Relaxed structures from a DFT study of W(NtBu)2(NMe2)2 adsorbed on 4H-SiC(0001), with one OH on each top Si atom

They can include metastable forms and reference structures, such as a clean host or a free molecule. Learned potentials proposed many of the starting structures, and made any amorphous part.

A slab (C100H74N4O22Si88W), relaxed in r2SCAN+rVV10 with the first 66 atoms held:
289
Lattice="14.0911 0 0 -4.026 12.7843 0 0 0 35" pbc="T T F"
H 0 0 5
H 3.02 0.581 5
H 6.039 1.162 5
H 9.059 1.743 5
H 12.078 2.324 5
H 1.007 2.905 5
H 4.026 3.486 5
H 7.046 4.067 5
H 10.065 4.649 5
H -1.006 5.23 5
H 2.013 5.811 5
H 5.033 6.392 5
H 8.052 6.973 5
H 11.072 7.554 5
H 0 8.135 5
H 3.02 8.716 5
H 6.039 9.297 5
H 9.059 9.879 5
H -2.013 10.46 5
H 1.007 11.041 5
H 4.026 11.622 5
H 7.046 12.203 5
C 0 0 6.098
C 3.019 0.581 6.098
C 6.039 1.162 6.098
C 9.059 1.743 6.098
C 12.078 2.324 6.098
C 1.006 2.906 6.098
C 4.026 3.487 6.098
C 7.045 4.068 6.098
C 10.065 4.649 6.098
C -1.006 5.23 6.098
C 2.013 5.811 6.098
C 5.032 6.392 6.098
C 8.052 6.973 6.098
C 11.072 7.554 6.098
C 0 8.136 6.098
C 3.019 8.717 6.098
C 6.039 9.298 6.098
C 9.059 9.879 6.098
C -2.013 10.46 6.098
C 1.006 11.041 6.098
C 4.026 11.622 6.098
C 7.045 12.203 6.098
Si 9.394 0 6.729
Si 12.414 0.581 6.729
Si 1.342 1.162 6.729
Si 4.362 1.743 6.729
Si 7.381 2.324 6.729
Si 10.4 2.906 6.729
Si -0.671 3.487 6.729
Si 2.349 4.068 6.729
Si 5.368 4.649 6.729
Si 8.387 5.23 6.729
Si 11.407 5.811 6.729
Si 0.336 6.392 6.729
Si 3.355 6.973 6.729
Si 6.375 7.554 6.729
Si 9.394 8.136 6.729
Si -1.677 8.717 6.729
Si 1.342 9.298 6.729
Si 4.362 9.879 6.729
Si 7.381 10.46 6.729
Si 10.4 11.041 6.729
Si -0.671 11.622 6.729
Si 2.349 12.203 6.729
C 9.394 0.001 8.618
C 12.413 0.582 8.616
C 1.342 1.161 8.616
C 4.361 1.744 8.616
C 7.382 2.324 8.617
C 10.399 2.907 8.617
C -0.671 3.486 8.616
C 2.348 4.069 8.617
C 5.37 4.648 8.617
C 8.387 5.231 8.617
C 11.407 5.81 8.618
C 0.336 6.393 8.617
C 3.357 6.972 8.617
C 6.374 7.555 8.617
C 9.394 8.135 8.617
C -1.678 8.717 8.616
C 1.343 9.297 8.616
C 4.361 9.88 8.616
C 7.382 10.46 8.616
C 10.4 11.042 8.617
C -0.67 11.621 8.616
C 2.348 12.204 8.616
Si -0.002 0.001 9.245
Si 3.02 0.58 9.244
Si 6.038 1.162 9.245
Si 9.059 1.744 9.248
Si 12.077 2.325 9.245
Si 1.007 2.904 9.244
Si 4.025 3.488 9.246
Si 7.047 4.066 9.248
Si 10.062 4.649 9.248
Si -1.006 5.229 9.245
Si 2.013 5.811 9.246
Si 5.034 6.39 9.247
Si 8.05 6.974 9.246
Si 11.072 7.553 9.245
Si -0.001 8.136 9.245
Si 3.02 8.715 9.244
Si 6.038 9.299 9.245
Si 9.059 9.877 9.245
Si -2.014 10.461 9.244
Si 1.007 11.039 9.244
Si 4.025 11.623 9.245
Si 7.046 12.202 9.245
C 14.088 0.003 11.128
C 3.022 0.577 11.126
C 6.036 1.163 11.126
C 9.061 1.742 11.134
C 12.075 2.326 11.127
C 1.009 2.902 11.127
C 4.024 3.49 11.128
C 7.049 4.063 11.132
C 10.061 4.651 11.133
C -1.002 5.226 11.127
C 2.013 5.813 11.13
C 5.037 6.388 11.132
C 8.049 6.975 11.13
C 11.075 7.551 11.128
C -0.002 8.138 11.128
C 3.023 8.713 11.126
C 6.037 9.301 11.127
C 9.062 9.875 11.128
C -2.015 10.462 11.127
C 1.01 11.037 11.127
C 4.024 11.625 11.128
C 7.048 12.2 11.128
Si 7.712 0.585 11.764
Si 10.74 1.158 11.765
Si -0.34 1.748 11.763
Si 2.688 2.319 11.761
Si 5.7 2.907 11.764
Si 8.724 3.483 11.778
Si 11.74 4.071 11.762
Si 0.676 4.643 11.763
Si 3.689 5.232 11.769
Si 6.715 5.803 11.77
Si 9.726 6.397 11.764
Si -1.338 6.968 11.762
Si 1.674 7.558 11.762
Si 4.701 8.131 11.761
Si 7.712 8.72 11.763
Si 10.74 9.293 11.762
Si -0.339 9.882 11.761
Si 2.688 10.455 11.761
Si 5.7 11.045 11.762
Si 8.727 11.617 11.763
Si -2.353 12.207 11.761
Si 0.674 12.778 11.761
C 2.69 2.309 13.648
C 5.691 2.908 13.647
C 11.731 4.075 13.649
C 4.703 8.123 13.649
C 7.701 0.587 13.654
C 10.742 1.147 13.656
C -0.351 1.751 13.655
C 8.726 3.474 13.682
C 0.68 4.632 13.655
C 3.681 5.236 13.666
C 6.719 5.792 13.664
C 9.717 6.403 13.655
C -1.335 6.957 13.654
C 1.664 7.562 13.654
C 7.702 8.725 13.655
C 10.743 9.283 13.654
C -0.351 9.886 13.652
C 2.69 10.444 13.653
C 5.689 11.049 13.654
C 8.729 11.606 13.655
C -2.364 12.211 13.652
C 0.675 12.765 13.652
Si 14.07 0.006 14.262
Si 3.021 0.56 14.258
Si 6.016 1.166 14.263
Si 9.059 1.718 14.269
Si 12.056 2.332 14.263
Si 1.012 2.882 14.262
Si 4.011 3.486 14.266
Si 7.038 4.042 14.295
Si 10.052 4.659 14.27
Si -1.002 5.205 14.261
Si 1.994 5.816 14.264
Si 5.039 6.376 14.268
Si 8.032 6.979 14.262
Si 11.077 7.534 14.261
Si -0.02 8.141 14.261
Si 3.024 8.694 14.26
Si 6.017 9.304 14.261
Si 9.062 9.856 14.262
Si -2.034 10.467 14.262
Si 1.009 11.018 14.26
Si 4.004 11.627 14.261
Si 7.049 12.181 14.263
O 2.977 0.435 15.908
O 5.886 1.127 15.909
O 9.035 1.565 15.915
O 11.929 2.327 15.913
O 0.996 2.763 15.913
O 3.853 3.412 15.904
O 6.859 3.859 15.912
O 9.999 4.691 15.914
O -1.024 5.086 15.911
O 1.857 5.83 15.915
O 5.027 6.308 15.914
O 7.902 6.983 15.913
O 11.058 7.418 15.914
O -0.144 8.14 15.912
O 3 8.574 15.912
O 5.893 9.3 15.913
O 9.038 9.731 15.913
O -2.156 10.46 15.912
O 0.986 10.882 15.91
O 3.886 11.617 15.912
O 7.025 12.054 15.913
O 9.916 12.782 15.912
H 3.802 0.728 16.327
H 0.215 0.8 16.318
H 9.875 1.822 16.326
H 1.864 2.966 16.3
H 12.277 3.139 16.315
H -0.172 5.324 16.311
H 10.389 5.504 16.273
H 5.879 6.571 16.298
H 2.188 6.659 16.297
H -2.182 7.665 16.312
H 8.267 7.79 16.311
H 3.855 8.804 16.31
H 0.205 8.954 16.309
H 9.886 9.974 16.317
H 6.243 10.113 16.312
H 1.837 11.114 16.315
H -1.796 11.266 16.316
H 7.874 12.293 16.318
H 4.252 12.425 16.307
H 6.209 1.929 16.351
H 4.345 4.056 16.443
H 7.404 4.216 16.646
H 0.958 12.738 17.89
H 9.676 3.663 17.989
H 2.415 4.459 17.986
H 8.995 5.969 18.14
H 3.703 6.536 18.12
H 8.516 2.369 18.34
H 7.393 0.07 18.52
H 3.184 2.927 18.465
N 7.761 4.319 18.567
C 8.861 3.353 18.65
C 3.077 3.981 18.718
N 4.381 4.634 18.71
H 7.437 6.391 18.837
C 8.248 5.66 18.878
C 4.241 6.065 18.949
C 0.66 12.765 18.938
H 3.717 0.479 19.019
H 5.217 6.552 19.012
N 5.839 2.076 19.272
H 0.551 11.738 19.293
W 6.025 3.82 19.439
C 7.106 0.041 19.573
H 9.253 3.284 19.676
H 2.603 4.06 19.707
C 5.745 0.721 19.762
H 8.696 5.701 19.881
H 3.703 6.262 19.888
H 3.033 11.782 19.891
H 7.873 0.552 20.158
N 6.175 4.349 21.11
C 5.353 0.725 21.239
H 4.384 1.212 21.371
H 1.26 12.488 21.62
H 6.094 1.271 21.825
H 7.306 6.487 22.223
H 5.545 6.654 22.282
C 6.248 4.617 22.517
H 8.377 4.232 22.618
C 6.399 6.131 22.714
H 4.096 4.629 22.755
H 7.374 2.818 22.968
H 4.846 3.056 23.063
C 7.463 3.896 23.11
C 4.962 4.132 23.195
H 6.458 6.377 23.777
H 7.547 4.099 24.18
H 4.986 4.353 24.264

The free adsorbate (C12H30N4W), relaxed in r2SCAN+rVV10:
47
C12H30N4W
W 0.478 0.424 0.313
C -3.402 1.254 0.616
C -2.475 1.16 -0.602
C -2.568 2.449 -1.427
C -2.872 -0.039 -1.466
N -1.124 1.019 -0.138
H -3.129 2.11 1.235
H -3.318 0.35 1.222
H -4.441 1.371 0.3
H -1.899 2.396 -2.288
H -3.588 2.601 -1.788
H -2.283 3.31 -0.82
H -2.811 -0.959 -0.884
H -2.198 -0.128 -2.32
H -3.894 0.074 -1.837
C -0.564 -3.024 -0.923
C 0.848 -2.626 -0.488
C 1.305 -3.517 0.674
C 1.817 -2.773 -1.667
N 0.871 -1.261 -0.045
H -1.262 -2.9 -0.093
H -0.897 -2.392 -1.747
H -0.589 -4.067 -1.247
H 2.311 -3.239 0.992
H 0.631 -3.404 1.524
H 1.314 -4.567 0.373
H 1.512 -2.119 -2.487
H 1.831 -3.804 -2.028
H 2.828 -2.497 -1.364
C 3.127 1.108 -0.963
N 1.777 1.537 -0.652
C 1.516 2.879 -1.138
H 3.869 1.76 -0.483
H 3.293 0.088 -0.622
H 3.307 1.145 -2.047
H 2.187 3.608 -0.662
H 0.488 3.168 -0.93
H 1.683 2.938 -2.223
C -0.035 1.671 3.012
N 0.638 0.629 2.26
C 1.433 -0.225 3.122
H -0.651 2.282 2.354
H 0.689 2.326 3.515
H -0.682 1.236 3.787
H 1.896 -1.023 2.547
H 0.807 -0.676 3.905
H 2.224 0.348 3.625
